Relaxed structures: Pnna SnWO4(010) on C2/c Nb2O5(100)

1 cell of SnWO4(010) on 1 of Nb2O5(100), with [001] along [010]; the film is strained by −0.3% and −2.2% in the plane and +1.2% along its normal. The learned potential PET-MAD placed the film on the substrate, for up to three pairs of terminations. DFT then relaxed up to 6 Å on each side of the interface, with the rest of the substrate held and the rest of the film rigid, and the same atoms of each slab alone.

The interface (12 Nb, 62 O, 8 Sn and 8 W atoms), relaxed in r2SCAN+rVV10:
90
Lattice="4.868 0 0 0 5.5447 0 0 0 56" pbc="T T F"
O 4.728 2.349 6.967
O 0.142 5.122 6.971
Nb 3.782 0.767 7.769
O 2.331 2.125 7.753
Nb 1.077 3.539 7.768
O 2.537 4.896 7.75
O 4.353 0.87 9.559
O 0.513 3.641 9.56
O 2.152 0.005 10.896
O 2.714 2.777 10.896
Nb 3.685 1.32 11.297
Nb 1.184 4.093 11.297
O 0.352 2.2 12.103
O 4.516 4.972 12.103
O 2.786 1.142 13.195
O 2.082 3.915 13.195
Nb 1.259 2.033 14.01
Nb 3.609 4.805 14.01
O 0.276 0.571 14.392
O 4.592 3.344 14.392
O 1.948 2.5 15.732
O 2.92 5.272 15.732
O 4.592 1.657 17.071
O 0.276 4.429 17.071
Nb 3.609 0.195 17.453
Nb 1.259 2.967 17.453
O 2.082 1.086 18.269
O 2.786 3.858 18.269
O 4.517 0.03 19.369
O 0.343 2.807 19.373
Nb 1.185 0.927 20.15
Nb 3.686 3.702 20.18
O 2.694 2.244 20.578
O 2.159 5.014 20.572
O 0.454 1.343 21.904
O 4.353 4.14 21.936
O 2.335 2.935 23.512
O 2.644 0.253 23.638
Nb 1.07 1.5 23.648
Nb 3.734 4.258 23.713
O 4.765 2.695 24.475
O 0.275 5.398 24.548
Sn 1.7 4.567 26.206
O 1.26 0.86 27.093
O 0.081 3.821 27.182
O 3.251 2.166 28.311
O 2.724 4.813 28.342
W 1.864 1.177 28.807
W 4.246 3.934 28.867
O 0.777 2.511 29.378
O 0.339 5.335 29.42
O 2.571 0.706 30.525
O 3.538 3.481 30.607
Sn 4.151 1.635 31.715
Sn 1.939 4.406 31.716
O 2.584 2.367 33.04
O 3.503 5.146 33.041
O 0.603 0.87 34.171
O 0.615 3.644 34.17
W 1.843 2.029 34.709
W 4.242 4.803 34.711
O 3.131 0.943 35.334
O 2.956 3.711 35.328
O 1.069 2.369 36.451
O 0.147 5.136 36.453
Sn 4.377 1.446 37.621
Sn 1.716 4.217 37.617
O 1.067 0.704 38.944
O 0.155 3.483 38.945
O 3.049 2.207 40.061
O 3.032 4.977 40.067
W 1.812 1.05 40.611
W 4.275 3.822 40.611
O 0.531 2.146 41.231
O 0.689 4.916 41.232
O 2.592 0.712 42.35
O 3.497 3.478 42.35
Sn 4.151 1.635 43.523
Sn 1.939 4.406 43.524
O 2.561 2.45 44.729
O 3.5 5.245 44.788
O 0.858 0.607 45.845
O 0.421 3.401 45.859
W 1.809 2 46.41
W 4.213 4.721 46.458
O 2.829 3.756 47.003
O 3.313 1.104 47.05
O 1.043 2.155 48.08
O 0.042 5.048 48.127
Sn 4.281 1.299 49.007

The strained slab of Pnna SnWO4(010) alone (32 O, 8 Sn and 8 W atoms), relaxed in r2SCAN+rVV10:
48
Lattice="4.868 0 0 0 5.5447 0 0 0 35.84" pbc="T T F"
Sn 1.81 4.615 6.581
O 1.145 0.87 7.418
O 0.145 3.774 7.464
O 2.775 4.873 8.516
O 3.173 2.225 8.553
W 1.83 1.173 9.091
W 4.27 3.896 9.141
O 0.739 2.51 9.703
O 0.349 5.315 9.703
O 2.574 0.695 10.783
O 3.49 3.494 10.855
Sn 4.126 1.641 11.998
Sn 1.914 4.412 11.998
O 2.559 2.373 13.322
O 3.478 5.152 13.323
O 0.578 0.876 14.453
O 0.589 3.65 14.452
W 1.817 2.035 14.991
W 4.217 4.809 14.994
O 3.105 0.949 15.616
O 2.931 3.717 15.61
O 1.044 2.375 16.733
O 0.122 5.142 16.735
Sn 4.351 1.452 17.903
Sn 1.69 4.223 17.899
O 1.041 0.71 19.227
O 0.129 3.489 19.227
O 3.023 2.213 20.344
O 3.007 4.983 20.349
W 1.787 1.056 20.893
W 4.25 3.828 20.894
O 0.505 2.152 21.513
O 0.663 4.922 21.514
O 2.567 0.718 22.632
O 3.471 3.484 22.632
Sn 4.126 1.641 23.805
Sn 1.914 4.412 23.806
O 2.535 2.455 25.011
O 3.475 5.25 25.07
O 0.832 0.613 26.127
O 0.395 3.407 26.142
W 1.784 2.006 26.693
W 4.188 4.727 26.74
O 3.288 1.11 27.333
O 2.804 3.762 27.285
O 1.018 2.161 28.362
O 0.016 5.054 28.409
Sn 4.256 1.305 29.289
